Relaxed point defects in Cu2MoO4 (Fddd)

Each is one defect in a periodic cell, named by the atoms that it adds and removes. Nearby atoms may have rearranged, and its site needn't be the most stable one. Unless it was free, the lattice is the bulk crystal's, which may come from another functional.

Mo in place of one Cu atom (Cu19Mo11O40, charge +1), loosely relaxed in r2SCAN:
70
Lattice="0 0 9.9495 -8.9169 -4.63 4.9747 4.4584 -9.26 4.9747" pbc="T T T"
O -2.397 -2.333 2.294
Cu 1.207 -3.756 2.445
Cu -1.216 -0.965 2.436
O -0.046 -6.936 4.684
O -2.031 -4.86 4.823
Cu -3.327 -3.567 4.915
O 1.933 -4.356 4.961
Cu -1.166 -0.994 5.047
Cu -5.422 -5.452 5.126
O -0.031 -2.383 5.203
O -6.734 -4.21 5.332
Mo -3.31 -7.906 6.194
Mo 1.071 -3.368 6.168
O -4.269 -8.919 7.296
O -2.334 -6.908 7.276
Cu -1.133 -5.571 7.435
O 0.217 -4.366 7.371
Cu 1.127 -8.331 7.497
O -6.578 -6.964 7.474
O 2.301 -6.951 7.51
Cu -3.289 -3.73 7.549
O -4.662 -4.929 7.593
O -0.258 -9.495 7.675
O -2.118 -2.346 7.698
O -0.092 -0.368 7.665
Mo -5.714 -5.933 8.6
Mo -1.168 -10.528 8.796
Mo -1.069 -1.385 8.752
O -6.905 -4.793 9.445
O -4.756 -6.889 9.727
O -0.019 -2.417 9.739
O -2.26 -9.584 9.848
Cu -3.589 -8.309 9.828
O 2.375 -5.197 9.807
Cu 1.072 -3.902 9.787
O -0.063 -11.434 9.859
Cu -5.7 -10.268 9.893
O 2.249 -8.776 9.96
Cu -1.086 -5.592 10.075
O -2.421 -4.354 10.115
O -4.552 -11.643 10.157
O 0.034 -7.016 10.198
O -4.506 -2.449 10.204
Mo 1.209 -7.925 11.15
Mo -3.441 -12.492 11.213
Mo -3.397 -3.381 11.234
O -6.741 -7.003 12.094
O 0.384 -9.051 12.247
O 2.188 -6.933 12.23
O -4.246 -13.708 12.447
Cu -0.92 -10.274 12.448
O -4.733 -9.448 12.435
Cu -5.578 -5.665 12.416
O -4.274 -4.411 12.392
O -2.243 -11.533 12.498
Cu -3.492 -8.12 12.463
O -0.176 -4.935 12.506
O -2.197 -6.875 12.647
Mo -5.528 -10.611 13.496
Mo -1.113 -5.91 13.66
Mo -3.345 -12.422 13.784
O -4.192 -11.156 14.819
O 2.422 -9.636 14.844
Cu 1.098 -8.358 14.803
Cu -1.028 -10.187 15.088
O -2.285 -8.878 15.07
O -4.344 -6.928 15.078
Cu -5.598 -10.152 17.213
Cu -3.214 -13.041 17.646
O -2.098 -11.624 17.717

Mo in place of one Cu atom (Cu19Mo11O40, charge +4, atomic moments summing to 0.8 μB), relaxed in r2SCAN:
70
Lattice="0 0 9.9495 -8.9169 -4.63 4.9747 4.4584 -9.26 4.9747" pbc="T T T"
O -2.444 -2.391 2.211
Cu -1.129 -1.148 2.413
Cu 0.887 -3.351 2.665
O -0.16 -6.78 4.699
O -2.232 -4.82 4.807
Cu -3.587 -3.589 4.796
Cu -1.03 -1.096 5.115
Cu -5.388 -5.739 5.16
O 2.154 -4.517 5.182
O 0.208 -2.442 5.186
O -6.59 -4.393 5.468
Mo -3.35 -8.227 6.15
Mo 1.16 -3.506 6.255
O -2.277 -7.219 7.107
O -4.428 -9.032 7.287
Cu -1.124 -5.821 7.273
O 0.126 -4.505 7.307
O -0.208 -9.515 7.421
Cu 1.115 -8.241 7.506
Cu -3.225 -3.737 7.513
O -4.583 -4.95 7.658
O -2.108 -2.31 7.685
O -0.132 -0.315 7.669
O 2.419 -6.995 7.767
O -6.804 -6.648 7.825
Mo -1.302 -10.504 8.435
Mo -1.133 -1.289 8.748
Mo -5.699 -5.697 8.801
O -2.321 -9.455 9.4
O -0.364 -11.508 9.526
Cu -3.615 -8.193 9.764
O -6.571 -4.373 9.767
O -0.129 -2.272 9.842
O -4.776 -6.756 9.883
Cu 1.072 -3.66 9.88
Cu -1.061 -5.643 9.985
O 2.189 -9.014 10.136
O 0.149 -7.009 10.063
O -2.426 -4.416 10.072
Cu -5.377 -10.331 10.156
O -4.648 -2.45 10.164
O -4.073 -11.605 10.339
Mo 1.11 -8.035 11.152
Mo -3.426 -3.445 11.159
Mo -3.207 -12.679 11.433
O 0.06 -9.07 12.125
O -4.342 -13.717 12.253
O -6.739 -7.192 12.335
O 2.034 -7.083 12.349
O -4.322 -4.476 12.273
Cu -1.131 -10.367 12.435
Cu -5.47 -5.889 12.413
Cu -3.487 -8.119 12.472
O -0.3 -4.727 12.535
O -4.625 -9.542 12.615
O -2.238 -6.797 12.597
O -2.3 -11.725 12.798
Mo -1.231 -5.777 13.634
Mo -5.509 -10.574 13.74
Cu 1.199 -8.005 14.639
O 2.263 -9.495 14.721
O -4.265 -11.501 14.755
O -6.522 -9.574 14.79
Mo -2.306 -11.664 14.931
O -4.294 -7.215 14.997
Cu -0.395 -9.736 15.185
O -2.38 -9.513 15.15
O -2.229 -11.514 17.095
Cu -5.707 -10.324 17.436
Cu -3.379 -12.887 17.458

Mo in place of one Cu atom (Cu19Mo11O40, charge +2, atomic moments summing to 2.8 μB), loosely relaxed in r2SCAN:
70
Lattice="0 0 9.9495 -8.9169 -4.63 4.9747 4.4584 -9.26 4.9747" pbc="T T T"
O -2.466 -2.435 2.243
Cu -1.184 -1.154 2.408
Cu 0.937 -3.319 2.641
O -0.131 -6.76 4.708
O -2.207 -4.803 4.791
Cu -3.528 -3.54 4.818
Cu -5.398 -5.732 5.138
Cu -1.173 -1.232 5.071
O 2.155 -4.511 5.167
O 0.121 -2.516 5.172
O -6.587 -4.385 5.475
Mo -3.377 -8.232 6.146
Mo 1.121 -3.536 6.235
O -2.323 -7.237 7.144
O -4.468 -9.047 7.268
Cu -1.158 -5.858 7.318
O 0.119 -4.568 7.274
O -0.161 -9.504 7.414
Cu 1.193 -8.264 7.481
Cu -3.193 -3.687 7.485
O -2.068 -2.263 7.623
O -4.521 -4.924 7.651
O -0.092 -0.26 7.731
O 2.443 -6.974 7.758
O -6.748 -6.629 7.813
Mo -1.259 -10.493 8.431
Mo -1.121 -1.267 8.743
Mo -5.628 -5.693 8.798
O -2.288 -9.448 9.39
O -0.325 -11.493 9.53
Cu -3.552 -8.178 9.764
O -6.495 -4.431 9.77
O -0.15 -2.278 9.829
O -4.718 -6.76 9.894
Cu 1.062 -3.647 9.939
Cu -1.117 -5.693 9.972
Cu -5.37 -10.32 10.139
O 2.091 -9.116 10.126
O 0.1 -7.052 10.094
O -2.441 -4.434 10.074
O -4.617 -2.456 10.186
O -4.075 -11.596 10.345
Mo 1.074 -8.085 11.155
Mo -3.451 -3.481 11.17
Mo -3.225 -12.688 11.438
O -4.379 -13.746 12.207
O 0.032 -9.085 12.176
O -6.819 -7.18 12.316
O 2.043 -7.129 12.313
O -4.355 -4.518 12.275
Cu -5.528 -5.905 12.417
Cu -1.148 -10.38 12.525
Cu -3.472 -8.057 12.452
O -4.637 -9.456 12.604
O -2.192 -6.766 12.57
O -0.246 -4.704 12.57
O -2.338 -11.748 12.812
Mo -1.195 -5.757 13.635
Mo -5.515 -10.507 13.731
O -4.325 -11.416 14.74
O 2.268 -9.489 14.722
Cu 1.212 -7.996 14.661
O -6.545 -9.553 14.814
Mo -2.308 -11.664 14.94
O -4.294 -7.199 14.983
Cu -0.369 -9.709 15.248
O -2.379 -9.475 15.165
O -2.186 -11.486 17.087
Cu -3.352 -12.845 17.44
Cu -5.725 -10.35 17.408

One interstitial Cu atom (Cu49Mo24O96, charge +1), loosely relaxed in r2SCAN:
169
Lattice="0 -9.26 9.9495 -13.3753 4.63 0 0 -13.8899 -4.9747" pbc="T T T"
Cu -10.072 -10.352 -4.881
Mo -12.276 -8.058 -3.743
O -6.747 -11.727 -2.683
O -11.23 -7.079 -2.704
O -2.307 -7.075 -2.676
Cu -1.076 -15.019 -2.557
O -13.222 -9.062 -2.626
O -4.311 -9.056 -2.616
Cu -9.995 -5.763 -2.566
O -8.758 -4.437 -2.591
Cu -5.531 -10.393 -2.531
O -4.607 -14.063 -2.401
Cu -3.382 -12.736 -2.422
O -0.147 -9.46 -2.366
O -9.091 -9.425 -2.363
Cu -7.846 -8.117 -2.398
Cu -12.309 -3.493 -2.437
O -11.045 -11.44 -2.309
O -2.172 -11.402 -2.292
O -6.601 -6.812 -2.295
Mo -5.569 -15.047 -1.277
Mo -10.043 -10.432 -1.25
Mo -1.122 -10.432 -1.244
Mo -5.576 -5.817 -1.246
Mo -10.044 -1.247 -1.218
O -4.552 -16.033 -0.211
O -6.53 -14.04 -0.177
O -0.127 -11.455 -0.196
O -9.004 -11.408 -0.197
O -4.563 -6.804 -0.179
O -0.125 -2.192 -0.178
O -10.938 -0.116 -0.181
Cu -7.777 -12.734 -0.1
O -11.021 -9.45 -0.142
O -2.053 -9.403 -0.136
Cu -12.308 -8.179 -0.072
Cu -3.3 -8.095 -0.06
O -6.55 -4.815 -0.146
Cu -7.893 -3.606 -0.079
O -9.152 -2.307 -0.106
O -2.067 -0.147 -0.148
Cu -12.21 1.171 -0.057
Cu -9.981 -14.907 0.028
Cu -10.088 -5.796 0.047
Cu -5.539 -1.026 0.029
O -6.84 0.256 0.022
Cu -1.102 -14.984 0.063
O -2.343 -13.672 0.13
O -11.273 -13.648 0.098
Cu -5.548 -10.358 0.077
Cu -1.147 -5.74 0.06
O -2.414 -4.443 0.133
O -13.276 -11.693 0.203
O -4.34 -11.701 0.168
O -6.828 -9.079 0.169
O -8.858 -7.125 0.186
O -11.353 -4.5 0.172
O -13.256 -2.404 0.181
O -4.339 -2.376 0.197
O -8.804 2.261 0.232
Mo -12.242 -12.687 1.237
Mo -3.311 -12.675 1.233
Mo -7.809 -8.078 1.25
Mo -12.273 -3.427 1.246
Mo -3.348 -3.413 1.237
Mo -7.786 1.212 1.221
O -6.766 -16.274 2.286
O -13.188 -13.725 2.326
O -11.228 -11.694 2.299
O -2.317 -11.653 2.28
O -6.81 -7.025 2.257
O -4.343 -4.389 2.339
O -11.214 -2.459 2.284
O -2.295 -2.462 2.298
O -8.745 0.181 2.294
Cu -1.078 -19.648 2.409
Cu -5.541 -14.948 2.421
O -4.252 -13.683 2.353
Cu -9.982 -10.388 2.439
Cu -1.156 -10.277 2.437
O -8.731 -9.062 2.44
Cu -5.59 -5.698 2.359
O -13.267 -4.354 2.396
Cu -9.99 -1.131 2.384
Cu -3.301 -17.419 2.547
Cu -7.754 -12.857 2.514
Cu -12.236 -8.14 2.543
Cu -7.858 -3.441 2.519
O -4.597 -18.687 2.638
O -9.079 -14.091 2.606
O -0.129 -14.055 2.645
O -6.514 -11.539 2.58
Cu -3.399 -8.106 2.555
O -11.026 -6.796 2.628
O -0.107 -4.854 2.644
O -9.078 -4.775 2.64
Cu -12.227 1.084 2.572
O -11.024 -16.122 2.65
O -2.096 -16.075 2.659
O -4.644 -9.42 2.652
O -2.181 -6.766 2.666
O -6.602 -2.149 2.655
Mo -10.045 -15.093 3.71
Mo -1.098 -15.073 3.73
Mo -5.573 -10.524 3.691
Mo -10.043 -5.798 3.701
Mo -1.135 -5.809 3.729
Mo -5.552 -19.669 3.755
Cu -8.046 -8.466 4.67
O -4.537 -20.657 4.802
O -6.51 -18.656 4.837
O -9.022 -16.065 4.781
O -0.084 -16.063 4.79
O -11.046 -14.11 4.791
O -2.068 -14.094 4.847
O -4.536 -11.471 4.769
O -6.656 -9.644 4.784
O -8.977 -6.833 4.763
O -0.177 -6.844 4.807
O -11.037 -4.82 4.788
O -2.077 -4.777 4.82
Cu -3.291 -21.965 4.931
Cu -7.758 -17.348 4.936
Cu -12.311 -12.82 4.89
Cu -3.311 -12.787 4.913
Cu -12.363 -3.581 4.894
Cu -3.31 -3.454 4.874
Cu -1.151 -19.616 5.041
Cu -5.623 -15.024 5.043
Cu -5.551 -5.689 4.986
O -11.336 -18.32 5.072
O -2.403 -18.312 5.101
O -6.885 -13.729 5.085
Cu -10.015 -10.352 5.072
Cu -1.087 -10.334 5.061
O -2.386 -9.07 5.14
O -11.232 -9.013 5.146
O -4.353 -7.042 5.137
O -6.813 -4.385 5.092
O -8.784 -2.364 5.135
O -13.311 -16.318 5.178
O -4.374 -16.321 5.177
O -8.858 -11.736 5.187
O -13.243 -7.042 5.159
Mo -3.349 -17.315 6.227
Mo -7.807 -12.718 6.218
Mo -12.244 -8.034 6.232
Mo -3.351 -8.044 6.21
Cu -7.829 -6.585 6.249
Mo -7.777 -3.355 6.188
O -6.73 -11.752 7.237
O -13.23 -9.045 7.299
O -4.363 -9.019 7.3
O -2.336 -7.061 7.281
O -11.246 -7.031 7.308
O -8.748 -4.415 7.253
Cu -1.083 -15.005 7.379
Cu -5.549 -10.385 7.358
Cu -10.077 -5.647 7.42
Cu -3.365 -12.771 7.536
Cu -12.25 -3.559 7.529
O -4.604 -14.091 7.594
O -11.1 -11.416 7.638
O -0.141 -9.478 7.588
O -2.173 -11.418 7.665
O -8.914 -9.656 7.664
O -6.626 -6.825 7.693
Cu -7.497 -8.497 7.795
Mo -1.125 -10.444 8.71
